Relaxed structures from a DFT study of the C49 ZrSi2(001) / 7 atomic planes of N-terminated rock-salt TiN(111) / C49 ZrSi2(001) junction

They can include metastable forms and reference structures, such as a clean host or a free molecule. Learned potentials proposed many of the starting structures, and made any amorphous part.

The stack (N60Si112Ti45Zr56), relaxed in r2SCAN under constraints:
273
Lattice="7.7447 0 0 3.3104 14.4426 0 0 0 46" pbc="T T F"
Si 5.685 0.471 6.5
Si 1.277 1.559 6.5
Zr 4.001 2.787 6.5
Si 6.513 4.081 6.5
Si 2.105 5.17 6.5
Zr 4.829 6.398 6.5
Si 7.34 7.692 6.5
Si 2.932 8.78 6.5
Zr 5.656 10.008 6.5
Si 8.168 11.303 6.5
Si 3.76 12.391 6.5
Zr 6.484 13.619 6.5
Si 2.773 1.178 8.324
Si 6.11 2.266 8.324
Zr 0.877 3.561 8.324
Si 3.601 4.789 8.324
Si 6.938 5.877 8.324
Zr 1.704 7.172 8.324
Si 4.428 8.4 8.324
Si 7.765 9.488 8.324
Zr 2.532 10.782 8.324
Si 5.256 12.01 8.324
Si 8.593 13.098 8.324
Zr 3.36 14.393 8.324
Si 5.685 0.471 10.149
Si 1.277 1.559 10.149
Zr 4.001 2.787 10.149
Si 6.513 4.081 10.149
Si 2.105 5.17 10.149
Zr 4.829 6.398 10.149
Si 7.34 7.692 10.149
Si 2.932 8.78 10.149
Zr 5.656 10.008 10.149
Si 8.168 11.303 10.149
Si 3.76 12.391 10.149
Zr 6.484 13.619 10.149
Si 2.775 1.173 11.972
Si 6.102 2.27 11.973
Zr 0.884 3.559 12.002
Si 3.609 4.796 11.972
Si 6.926 5.878 11.979
Zr 1.705 7.17 12
Si 4.417 8.41 11.974
Si 7.754 9.488 11.982
Zr 2.53 10.787 11.998
Si 5.254 11.999 11.976
Si 8.576 13.098 11.976
Zr 3.363 14.383 11.992
Si 5.662 0.451 13.805
Si 1.303 1.527 13.806
Zr 3.964 2.8 13.818
Si 6.487 4.098 13.783
Si 2.154 5.17 13.817
Zr 4.776 6.434 13.828
Si 7.329 7.711 13.821
Si 2.907 8.812 13.796
Zr 5.613 10.011 13.823
Si 8.148 11.3 13.825
Si 3.77 12.365 13.82
Zr 6.432 13.614 13.813
Zr 0.911 3.542 15.539
Si 6.146 2.273 15.581
Si 6.913 5.867 15.616
Zr 1.712 7.16 15.609
Si 7.765 9.438 15.631
Si 8.6 13.143 15.581
Zr 3.389 14.359 15.594
Si 2.629 1.154 15.718
Si 3.499 4.856 15.729
Si 4.174 8.53 15.698
Zr 10.207 10.842 15.656
Si 5.105 11.983 15.711
Si 5.636 0.56 17.257
Zr 4.05 2.737 17.262
Si 6.445 4.073 17.258
Si 7.331 7.536 17.34
Zr 4.853 6.627 17.378
Zr 6.506 13.427 17.415
Zr 5.653 9.919 17.495
Si 8.521 11.104 18.036
Si 3.497 12.097 17.98
Si 0.782 0.477 18.103
Si 1.431 3.402 18.15
Si 2.099 6.335 18.169
N 5.322 1.118 18.946
N 6.704 6.889 18.942
N 7.432 9.919 18.911
N 10.093 10.91 18.945
N 5.034 11.733 18.864
N 7.952 12.576 18.947
N 2.368 0.164 19.033
N 0.492 2.05 18.973
N 6.019 3.975 18.994
N 1.168 4.97 18.997
N 4.549 8.777 18.979
N 3.122 13.614 19.012
N 3.008 3.059 19.105
N 3.699 5.921 19.071
N 9.463 7.728 19.18
Ti 4.839 2.719 20.192
Ti 5.506 5.621 20.162
Ti 3.474 7.646 20.184
Ti 6.211 8.52 20.181
Ti 8.976 9.378 20.178
Ti 3.993 10.387 20.183
Ti 6.761 11.396 20.227
Ti 7.465 14.289 20.177
Ti 6.926 0.817 20.262
Ti 2.08 1.719 20.337
Ti 7.581 3.665 20.31
Ti 8.247 6.544 20.313
Ti 9.575 12.431 20.285
Ti 4.694 13.276 20.335
Ti 2.745 4.655 20.372
N 5.033 7.212 21.439
N 2.855 9.149 21.444
N 5.672 10.115 21.415
N 8.458 11.076 21.427
N 0.863 0.475 21.487
N 3.718 1.439 21.476
N 6.472 2.405 21.479
N 1.539 3.366 21.51
N 4.384 4.326 21.478
N 7.125 5.27 21.49
N 2.191 6.238 21.527
N 7.819 8.181 21.457
N 3.503 12.029 21.461
N 6.358 12.999 21.463
N 9.112 13.979 21.467
Ti 4.55 8.863 22.614
Ti 2.542 0.144 22.692
Ti 5.35 1.116 22.686
Ti 8.142 2.095 22.743
Ti 3.194 3.041 22.734
Ti 5.985 4.013 22.71
Ti 3.854 5.938 22.726
Ti 6.661 6.902 22.709
Ti 9.467 7.866 22.692
Ti 7.336 9.79 22.707
Ti 10.127 10.763 22.683
Ti 5.179 11.709 22.675
Ti 7.971 12.687 22.731
Ti 10.779 13.66 22.726
Ti 8.771 4.941 22.804
N 3.385 7.566 23.891
N 6.196 8.534 23.928
N 8.937 9.478 23.94
N 4.038 10.438 23.907
N 6.849 11.398 23.939
N 9.603 12.364 23.941
N 4.714 13.328 23.93
N 6.963 0.805 23.954
N 2.073 1.775 23.957
N 4.863 2.728 23.99
N 7.649 3.689 24.003
N 2.721 4.655 23.973
N 5.502 5.623 23.961
N 8.288 6.591 23.978
N 7.52 14.267 23.95
Ti 2.831 9.148 25.046
Ti 0.883 0.527 25.082
Ti 3.747 1.373 25.132
Ti 5.074 7.26 25.105
Ti 5.74 10.139 25.108
Ti 3.496 12.085 25.08
Ti 6.56 2.407 25.191
Ti 1.583 3.417 25.235
Ti 4.345 4.426 25.239
Ti 7.11 5.284 25.236
Ti 2.103 6.158 25.234
Ti 8.482 11.085 25.225
Ti 6.395 12.986 25.155
Ti 9.167 13.958 25.241
Ti 7.815 8.183 25.255
N 3.858 6.076 26.238
N 1.877 7.883 26.347
N 2.568 10.745 26.312
N 2.455 0.19 26.406
N 8.772 5.027 26.439
N 4.408 8.833 26.421
N 7.302 9.829 26.424
N 5.084 11.754 26.444
N 3.209 13.64 26.384
N 5.369 1.228 26.47
N 3.228 2.894 26.472
N 5.889 3.884 26.506
N 6.617 6.914 26.476
N 7.999 12.686 26.471
N 0.542 2.071 26.553
Si 3.477 7.468 27.248
Si 4.145 10.402 27.268
Si 4.795 13.327 27.314
Si 2.08 1.708 27.436
Si 4.8 2.7 27.381
Zr 7.668 3.884 27.923
Zr 6.814 0.375 28.003
Zr 8.467 7.176 28.04
Si 5.989 6.267 28.077
Si 6.875 9.73 28.159
Zr 9.269 11.065 28.155
Si 7.684 13.242 28.16
Si 0.47 1.819 29.706
Si 1.402 5.273 29.719
Si 2.077 8.946 29.689
Si 2.946 12.648 29.699
Si 4.72 0.66 29.836
Zr 3.113 2.96 29.761
Si 5.555 4.364 29.786
Zr 3.864 6.643 29.807
Si 6.407 7.935 29.801
Si 7.174 11.53 29.836
Zr 5.496 13.886 29.823
Zr 4.664 10.26 29.877
Zr 6.888 0.189 31.605
Si 1.806 1.438 31.596
Si 5.172 2.502 31.591
Zr 7.708 3.792 31.594
Si 2.669 4.991 31.62
Si 5.991 6.092 31.595
Zr 8.545 7.369 31.59
Si 3.422 8.633 31.6
Si 6.834 9.705 31.634
Zr 9.356 11.002 31.599
Si 4.272 12.275 31.61
Si 7.658 13.352 31.612
Si 4.744 0.705 33.44
Si 8.067 1.804 33.44
Zr 3.046 3.016 33.418
Si 5.566 4.315 33.434
Si 8.904 5.393 33.442
Zr 3.871 6.632 33.416
Si 6.394 7.925 33.437
Si 9.712 9.006 33.444
Zr 4.692 10.244 33.414
Si 7.219 11.533 33.443
Si 10.546 12.629 33.445
Zr 5.523 13.862 33.424
Zr 6.837 0.184 35.267
Si 1.816 1.412 35.267
Si 5.153 2.5 35.267
Zr 7.664 3.794 35.267
Si 2.644 5.022 35.267
Si 5.98 6.11 35.267
Zr 8.492 7.405 35.267
Si 3.471 8.633 35.267
Si 6.808 9.721 35.267
Zr 9.319 11.016 35.267
Si 4.299 12.244 35.267
Si 7.636 13.332 35.267
Si 4.728 0.704 37.091
Si 8.065 1.792 37.091
Zr 3.044 3.02 37.091
Si 5.556 4.315 37.091
Si 8.892 5.403 37.091
Zr 3.872 6.631 37.091
Si 6.383 7.926 37.091
Si 9.72 9.014 37.091
Zr 4.699 10.242 37.091
Si 7.211 11.536 37.091
Si 10.547 12.624 37.091
Zr 5.527 13.852 37.091
Zr 6.837 0.184 38.916
Si 1.816 1.412 38.916
Si 5.153 2.5 38.916
Zr 7.664 3.794 38.916
Si 2.644 5.022 38.916
Si 5.98 6.11 38.916
Zr 8.492 7.405 38.916
Si 3.471 8.633 38.916
Si 6.808 9.721 38.916
Zr 9.319 11.016 38.916
Si 4.299 12.244 38.916
Si 7.636 13.332 38.916

The stack (N60Si112Ti45Zr56), relaxed in r2SCAN under constraints:
273
Lattice="7.7447 0 0 3.3104 14.4426 0 0 0 46" pbc="T T F"
Si 5.685 0.471 6.5
Si 1.277 1.559 6.5
Zr 4.001 2.787 6.5
Si 6.513 4.081 6.5
Si 2.105 5.17 6.5
Zr 4.829 6.398 6.5
Si 7.34 7.692 6.5
Si 2.932 8.78 6.5
Zr 5.656 10.008 6.5
Si 8.168 11.303 6.5
Si 3.76 12.391 6.5
Zr 6.484 13.619 6.5
Si 2.773 1.178 8.324
Si 6.11 2.266 8.324
Zr 0.877 3.561 8.324
Si 3.601 4.789 8.324
Si 6.938 5.877 8.324
Zr 1.704 7.172 8.324
Si 4.428 8.4 8.324
Si 7.765 9.488 8.324
Zr 2.532 10.782 8.324
Si 5.256 12.01 8.324
Si 8.593 13.098 8.324
Zr 3.36 14.393 8.324
Si 5.685 0.471 10.149
Si 1.277 1.559 10.149
Zr 4.001 2.787 10.149
Si 6.513 4.081 10.149
Si 2.105 5.17 10.149
Zr 4.829 6.398 10.149
Si 7.34 7.692 10.149
Si 2.932 8.78 10.149
Zr 5.656 10.008 10.149
Si 8.168 11.303 10.149
Si 3.76 12.391 10.149
Zr 6.484 13.619 10.149
Si 2.775 1.173 11.972
Si 6.102 2.269 11.973
Zr 0.884 3.558 12.001
Si 3.609 4.796 11.972
Si 6.926 5.878 11.978
Zr 1.704 7.171 11.999
Si 4.417 8.41 11.974
Si 7.754 9.489 11.983
Zr 2.529 10.787 11.998
Si 5.253 11.999 11.977
Si 8.576 13.098 11.977
Zr 3.363 14.383 11.993
Si 5.662 0.45 13.806
Si 1.306 1.526 13.808
Zr 3.964 2.8 13.818
Si 6.487 4.097 13.78
Si 2.151 5.171 13.813
Zr 4.775 6.435 13.825
Si 7.328 7.712 13.82
Si 2.907 8.813 13.796
Zr 5.612 10.011 13.824
Si 8.147 11.3 13.826
Si 3.769 12.364 13.822
Zr 6.432 13.614 13.815
Zr 0.912 3.542 15.537
Si 6.146 2.271 15.579
Si 6.913 5.868 15.611
Zr 1.71 7.161 15.606
Si 7.764 9.439 15.633
Si 8.6 13.145 15.584
Zr 3.389 14.359 15.595
Si 2.632 1.155 15.723
Si 3.496 4.858 15.723
Si 4.173 8.529 15.699
Zr 10.206 10.842 15.657
Si 5.104 11.982 15.714
Si 6.45 4.072 17.25
Si 5.633 0.562 17.259
Zr 4.055 2.751 17.261
Si 7.327 7.534 17.34
Zr 4.851 6.619 17.37
Zr 6.504 13.423 17.419
Zr 5.649 9.914 17.501
Si 8.518 11.092 18.043
Si 3.493 12.085 17.985
Si 0.777 0.467 18.108
Si 1.427 3.391 18.147
Si 2.097 6.333 18.165
N 6.699 6.883 18.937
N 7.429 9.913 18.92
N 5.031 11.726 18.87
N 2.362 0.153 19.037
N 5.317 1.103 18.951
N 0.486 2.041 18.974
N 6.006 3.962 18.981
N 1.165 4.965 18.988
N 4.544 8.778 18.985
N 10.089 10.901 18.954
N 7.947 12.566 18.952
N 10.861 13.605 19.015
N 3 3.045 19.102
N 3.695 5.915 19.065
N 9.461 7.724 19.177
Ti 4.838 2.711 20.195
Ti 5.498 5.614 20.15
Ti 3.475 7.636 20.188
Ti 6.204 8.505 20.185
Ti 8.978 9.365 20.187
Ti 3.99 10.389 20.189
Ti 6.755 11.394 20.232
Ti 7.462 14.279 20.184
Ti 6.916 0.81 20.271
Ti 2.074 1.71 20.336
Ti 7.57 3.663 20.299
Ti 8.247 6.532 20.306
Ti 9.571 12.428 20.286
Ti 4.683 13.27 20.347
Ti 2.734 4.644 20.366
N 5.033 7.207 21.44
N 2.854 9.14 21.446
N 5.673 10.099 21.424
N 8.456 11.066 21.435
N 0.855 0.47 21.491
N 3.704 1.434 21.479
N 6.458 2.398 21.477
N 1.527 3.358 21.502
N 4.373 4.323 21.47
N 7.122 5.265 21.48
N 2.196 6.235 21.519
N 7.828 8.186 21.451
N 3.495 12.016 21.469
N 6.354 12.986 21.464
N 9.106 13.977 21.478
Ti 4.538 8.855 22.629
Ti 2.533 0.12 22.688
Ti 5.33 1.111 22.705
Ti 8.117 2.087 22.726
Ti 3.18 3.032 22.732
Ti 5.986 4.022 22.699
Ti 3.859 5.932 22.717
Ti 6.672 6.915 22.661
Ti 9.466 7.847 22.709
Ti 7.335 9.773 22.739
Ti 10.132 10.755 22.692
Ti 5.181 11.701 22.668
Ti 7.968 12.675 22.727
Ti 10.773 13.645 22.722
Ti 8.782 4.947 22.787
N 2.046 1.763 23.938
N 5.506 5.627 23.942
N 3.386 7.535 23.927
N 6.205 8.524 23.921
N 8.946 9.473 23.941
N 4.038 10.41 23.922
N 6.847 11.391 23.946
N 4.697 13.327 23.934
N 6.948 0.816 23.972
N 4.845 2.726 23.988
N 7.614 3.674 23.973
N 2.733 4.648 23.958
N 8.321 6.595 23.969
N 9.597 12.357 23.956
N 7.514 14.264 23.955
Ti 0.847 0.559 25.113
Ti 3.735 1.392 25.139
Ti 5.101 7.285 25.082
Ti 2.805 9.108 25.083
Ti 5.747 10.126 25.134
Ti 3.507 12.046 25.062
Ti 6.398 12.992 25.135
Ti 1.527 3.474 25.203
Ti 7.165 5.306 25.151
Ti 2.176 6.167 25.233
Ti 7.839 8.172 25.245
Ti 8.482 11.068 25.24
Ti 6.502 2.438 25.258
Ti 4.276 4.234 25.269
Ti 9.152 13.962 25.252
N 3.138 2.943 26.282
N 2.558 10.752 26.325
N 3.226 13.619 26.332
N 2.444 0.198 26.448
N 0.548 2.078 26.444
N 8.743 5.008 26.425
N 3.976 6.063 26.401
N 6.581 6.83 26.448
N 4.413 8.821 26.411
N 5.075 11.717 26.448
N 7.96 12.689 26.436
N 5.353 1.148 26.498
N 5.963 4.17 26.464
N 1.88 7.844 26.462
N 7.329 9.801 26.485
Si 2.202 1.821 27.303
Si 4.121 10.4 27.279
Si 4.816 13.305 27.291
Si 5.489 5.671 27.372
Si 3.436 7.539 27.351
Zr 7.589 3.499 27.928
Zr 8.305 6.815 27.905
Si 5.077 1.941 28.115
Si 6.718 9.395 28.149
Zr 9.137 10.511 28.131
Zr 10.035 14.309 28.137
Si 7.605 12.865 28.181
Si 0.376 1.385 29.729
Si 1.326 4.927 29.654
Si 1.964 8.493 29.71
Si 2.824 12.168 29.704
Si 4.609 0.266 29.836
Zr 2.95 2.592 29.802
Si 5.447 3.884 29.761
Zr 3.828 6.226 29.772
Si 6.284 7.544 29.791
Si 7.084 11.126 29.843
Zr 4.55 9.833 29.852
Zr 5.394 13.449 29.89
Si 1.692 1.021 31.625
Si 5.074 2.106 31.596
Zr 7.623 3.388 31.57
Si 2.543 4.621 31.607
Si 5.897 5.692 31.58
Zr 8.433 6.949 31.585
Si 3.346 8.193 31.595
Si 6.713 9.261 31.604
Zr 9.251 10.573 31.605
Si 4.153 11.83 31.619
Zr 10.088 14.203 31.613
Si 7.556 12.901 31.651
Si 4.635 0.287 33.443
Si 7.957 1.391 33.445
Zr 2.944 2.612 33.419
Si 5.469 3.902 33.423
Si 8.798 4.983 33.443
Zr 3.771 6.217 33.414
Si 6.293 7.502 33.433
Si 9.613 8.579 33.437
Zr 4.588 9.816 33.421
Si 7.114 11.112 33.448
Zr 5.417 13.437 33.427
Si 10.435 12.203 33.452
Si 1.712 0.993 35.268
Si 5.049 2.081 35.268
Zr 7.561 3.375 35.268
Si 2.54 4.604 35.268
Si 5.877 5.692 35.268
Zr 8.388 6.986 35.268
Si 3.368 8.214 35.268
Si 6.704 9.302 35.268
Zr 9.216 10.597 35.268
Si 4.195 11.825 35.268
Si 7.532 12.913 35.268
Zr 10.043 14.207 35.268
Si 4.624 0.285 37.093
Si 7.961 1.374 37.093
Zr 2.94 2.602 37.093
Si 5.452 3.896 37.093
Si 8.789 4.984 37.093
Zr 3.768 6.212 37.093
Si 6.28 7.507 37.093
Si 9.616 8.595 37.093
Zr 4.596 9.823 37.093
Si 7.107 11.117 37.093
Si 10.444 12.205 37.093
Zr 5.423 13.434 37.093
Si 1.712 0.993 38.917
Si 5.049 2.081 38.917
Zr 7.561 3.375 38.917
Si 2.54 4.604 38.917
Si 5.877 5.692 38.917
Zr 8.388 6.986 38.917
Si 3.368 8.214 38.917
Si 6.704 9.302 38.917
Zr 9.216 10.597 38.917
Si 4.195 11.825 38.917
Si 7.532 12.913 38.917
Zr 10.043 14.207 38.917

The stack (N60Si112Ti45Zr56), relaxed in r2SCAN under constraints:
273
Lattice="7.7447 0 0 3.3104 14.4426 0 0 0 46" pbc="T T F"
Si 5.685 0.471 6.5
Si 1.277 1.559 6.5
Zr 4.001 2.787 6.5
Si 6.513 4.081 6.5
Si 2.105 5.17 6.5
Zr 4.829 6.398 6.5
Si 7.34 7.692 6.5
Si 2.932 8.78 6.5
Zr 5.656 10.008 6.5
Si 8.168 11.303 6.5
Si 3.76 12.391 6.5
Zr 6.484 13.619 6.5
Si 2.773 1.178 8.324
Si 6.11 2.266 8.324
Zr 0.877 3.561 8.324
Si 3.601 4.789 8.324
Si 6.938 5.877 8.324
Zr 1.704 7.172 8.324
Si 4.428 8.4 8.324
Si 7.765 9.488 8.324
Zr 2.532 10.782 8.324
Si 5.256 12.01 8.324
Si 8.593 13.098 8.324
Zr 3.36 14.393 8.324
Si 5.685 0.471 10.149
Si 1.277 1.559 10.149
Zr 4.001 2.787 10.149
Si 6.513 4.081 10.149
Si 2.105 5.17 10.149
Zr 4.829 6.398 10.149
Si 7.34 7.692 10.149
Si 2.932 8.78 10.149
Zr 5.656 10.008 10.149
Si 8.168 11.303 10.149
Si 3.76 12.391 10.149
Zr 6.484 13.619 10.149
Si 2.775 1.173 11.972
Si 6.102 2.269 11.973
Zr 0.885 3.557 12.001
Si 3.61 4.795 11.972
Si 6.927 5.877 11.978
Zr 1.705 7.171 11.999
Si 4.417 8.411 11.974
Si 7.754 9.488 11.982
Zr 2.53 10.788 11.999
Si 5.253 12 11.977
Si 8.576 13.098 11.977
Zr 3.363 14.383 11.994
Si 5.663 0.45 13.806
Si 1.306 1.525 13.809
Zr 3.964 2.799 13.82
Si 6.488 4.097 13.78
Si 2.154 5.17 13.814
Zr 4.777 6.434 13.825
Si 7.33 7.712 13.818
Si 2.908 8.814 13.797
Zr 5.614 10.012 13.823
Si 8.148 11.302 13.826
Si 3.769 12.364 13.823
Zr 6.432 13.614 13.816
Zr 0.914 3.542 15.539
Si 6.148 2.272 15.579
Si 6.917 5.868 15.609
Zr 1.714 7.16 15.606
Si 7.766 9.435 15.629
Si 8.6 13.145 15.582
Zr 3.389 14.357 15.6
Si 2.631 1.155 15.724
Si 3.498 4.857 15.724
Si 4.177 8.529 15.697
Zr 10.206 10.842 15.657
Si 5.104 11.981 15.714
Si 6.451 4.075 17.245
Si 5.636 0.563 17.258
Zr 4.057 2.748 17.265
Si 7.331 7.537 17.333
Zr 4.855 6.618 17.367
Zr 6.506 13.426 17.419
Zr 5.657 9.917 17.498
Si 8.53 11.099 18.045
Si 3.5 12.103 17.986
Si 0.785 0.477 18.112
Si 1.436 3.398 18.151
Si 2.104 6.341 18.167
N 6.705 6.893 18.934
N 7.438 9.915 18.918
N 10.107 10.912 18.939
N 5.04 11.735 18.863
N 7.955 12.575 18.948
N 2.373 0.165 19.037
N 5.325 1.112 18.952
N 0.499 2.05 18.983
N 6.017 3.971 18.978
N 1.176 4.972 18.993
N 4.548 8.783 18.979
N 3.129 13.614 19.02
N 3.01 3.055 19.108
N 3.702 5.92 19.068
N 9.475 7.734 19.179
Ti 4.855 2.715 20.194
Ti 5.516 5.634 20.158
Ti 3.491 7.643 20.18
Ti 6.207 8.521 20.182
Ti 8.973 9.371 20.192
Ti 4.021 10.404 20.19
Ti 6.753 11.395 20.219
Ti 7.478 14.275 20.175
Ti 6.921 0.812 20.27
Ti 2.094 1.712 20.344
Ti 7.561 3.674 20.291
Ti 8.247 6.546 20.302
Ti 9.568 12.428 20.288
Ti 2.748 4.651 20.369
Ti 4.703 13.279 20.35
N 5.028 7.217 21.44
N 7.84 8.189 21.447
N 2.862 9.15 21.447
N 5.666 10.112 21.427
N 8.474 11.072 21.423
N 0.866 0.472 21.498
N 3.709 1.435 21.479
N 6.481 2.402 21.475
N 1.541 3.361 21.51
N 4.377 4.326 21.47
N 7.142 5.269 21.476
N 2.205 6.24 21.524
N 3.498 12.021 21.473
N 6.356 13.007 21.469
N 9.13 13.985 21.475
Ti 6.673 6.929 22.633
Ti 4.547 8.847 22.638
Ti 2.532 0.158 22.733
Ti 5.328 1.116 22.663
Ti 8.139 2.077 22.732
Ti 6.004 4.032 22.681
Ti 3.858 5.925 22.728
Ti 7.334 9.808 22.661
Ti 10.138 10.763 22.743
Ti 5.183 11.717 22.682
Ti 7.971 12.683 22.669
Ti 3.201 3.036 22.785
Ti 8.793 4.951 22.782
Ti 9.472 7.841 22.751
Ti 10.799 13.648 22.753
N 5.528 5.623 23.931
N 8.334 6.613 23.94
N 3.354 7.558 23.945
N 6.187 8.512 23.915
N 8.985 9.48 23.94
N 4.006 10.441 23.932
N 6.848 11.417 23.924
N 9.641 12.333 23.931
N 7.531 14.307 23.948
N 6.995 0.806 23.984
N 2.05 1.765 23.985
N 4.864 2.73 23.953
N 7.634 3.686 23.974
N 2.715 4.66 23.992
N 4.67 13.336 23.96
Ti 6.461 2.422 25.127
Ti 7.24 5.367 25.11
Ti 4.956 7.21 25.074
Ti 7.907 8.207 25.135
Ti 5.624 10.166 25.062
Ti 8.55 11.07 25.138
Ti 6.31 13.071 25.091
Ti 9.207 13.889 25.116
Ti 0.961 0.507 25.238
Ti 3.697 1.508 25.22
Ti 1.574 3.387 25.177
Ti 2.871 9.163 25.225
Ti 3.552 12.052 25.229
Ti 4.276 4.242 25.259
Ti 2.23 6.255 25.252
N 4.709 8.839 26.311
N 5.363 0.989 26.398
N 6.093 4.145 26.381
N 4.018 5.94 26.429
N 6.55 6.917 26.426
N 7.219 9.826 26.437
N 10.122 10.779 26.442
N 5.347 11.712 26.37
N 7.905 12.711 26.419
N 2.699 0.15 26.512
N 3.169 3.092 26.463
N 8.706 4.867 26.503
N 9.473 7.894 26.475
N 10.836 13.793 26.525
N 7.942 2.116 26.677
Si 5.567 5.631 27.33
Si 6.276 8.502 27.267
Si 6.941 11.395 27.302
Si 6.839 0.752 27.44
Si 7.576 14.249 27.386
Si 7.559 3.813 27.46
Zr 2.13 1.789 27.924
Zr 2.718 5.027 27.951
Zr 4.464 12.738 28.033
Zr 3.589 8.86 28.146
Si 8.918 7.642 28.171
Si 9.807 11.148 28.171
Si 3.545 3.194 29.694
Si 4.156 6.777 29.683
Si 5.025 10.518 29.674
Si 5.914 14.13 29.716
Zr 5.224 0.854 29.778
Si 7.726 2.208 29.804
Zr 6.031 4.501 29.79
Si 8.475 5.839 29.808
Si 9.273 9.415 29.841
Zr 6.742 8.132 29.864
Zr 7.599 11.759 29.855
Si 10.117 12.975 29.857
Si 7.309 0.404 31.592
Zr 2.11 1.672 31.599
Si 4.79 2.887 31.615
Si 8.116 3.956 31.587
Zr 2.901 5.236 31.584
Si 5.536 6.487 31.587
Si 8.922 7.556 31.599
Zr 3.712 8.875 31.588
Si 6.353 10.146 31.601
Si 9.768 11.22 31.617
Zr 4.562 12.509 31.602
Si 7.241 13.754 31.612
Zr 5.163 0.897 33.422
Si 7.687 2.192 33.435
Si 3.278 3.273 33.442
Zr 5.986 4.509 33.417
Si 8.505 5.801 33.439
Si 4.077 6.876 33.433
Zr 6.796 8.114 33.412
Si 9.325 9.404 33.447
Si 4.904 10.5 33.444
Zr 7.632 11.733 33.424
Si 10.164 13.021 33.445
Si 5.746 14.12 33.44
Si 7.264 0.374 35.266
Zr 2.031 1.669 35.266
Si 4.755 2.897 35.266
Si 8.092 3.985 35.266
Zr 2.859 5.279 35.266
Si 5.583 6.507 35.266
Si 8.919 7.596 35.266
Zr 3.686 8.89 35.266
Si 6.41 10.118 35.266
Si 9.747 11.206 35.266
Zr 4.514 12.501 35.266
Si 7.238 13.729 35.266
Zr 5.155 0.895 37.09
Si 7.667 2.189 37.09
Si 3.259 3.277 37.09
Zr 5.983 4.506 37.09
Si 8.494 5.8 37.09
Si 4.087 6.888 37.09
Zr 6.811 8.116 37.09
Si 9.322 9.411 37.09
Si 4.914 10.499 37.09
Zr 7.638 11.727 37.09
Si 10.15 13.021 37.09
Si 5.742 14.109 37.09
Si 7.264 0.374 38.915
Zr 2.031 1.669 38.915
Si 4.755 2.897 38.915
Si 8.092 3.985 38.915
Zr 2.859 5.279 38.915
Si 5.583 6.507 38.915
Si 8.919 7.596 38.915
Zr 3.686 8.89 38.915
Si 6.41 10.118 38.915
Si 9.747 11.206 38.915
Zr 4.514 12.501 38.915
Si 7.238 13.729 38.915
